Relaxed structures: Pb3SeTe2

In Pb3SeTe2, every Pb atom was replaced by Mg, Cd or Ba. Each began in the structure of Pb3SeTe2, and the atoms and the lattice relaxed within its symmetry.

Cd3SeTe2 (P-6m2), unstable to distortion according to a learned potential, relaxed in PBEsol (VASP):
{"group": "P-6m2", "cell": {"a": 4.115, "c": 10.586}, "sites": [["Cd", "1b", 0, 0, 0.5], ["Cd", "2h", "1/3", "2/3", 0.1521], ["Se", "1a", 0, 0, 0], ["Te", "2i", "2/3", "1/3", 0.3203]]}

Ba3SeTe2 (P-6m2), relaxed in PBEsol (VASP):
{"group": "P-6m2", "cell": {"a": 4.734, "c": 12.367}, "sites": [["Ba", "1b", 0, 0, 0.5], ["Ba", "2h", "1/3", "2/3", 0.1579], ["Se", "1a", 0, 0, 0], ["Te", "2i", "2/3", "1/3", 0.3279]]}

Ba3SeTe2 (P-6m2), held on the lattice of Pb3SeTe2, relaxed in PBEsol (VASP):
{"group": "P-6m2", "cell": {"a": 4.387, "c": 11.515}, "sites": [["Ba", "1b", 0, 0, 0.5], ["Ba", "2h", "1/3", "2/3", 0.1549], ["Se", "1a", 0, 0, 0], ["Te", "2i", "2/3", "1/3", 0.3269]]}
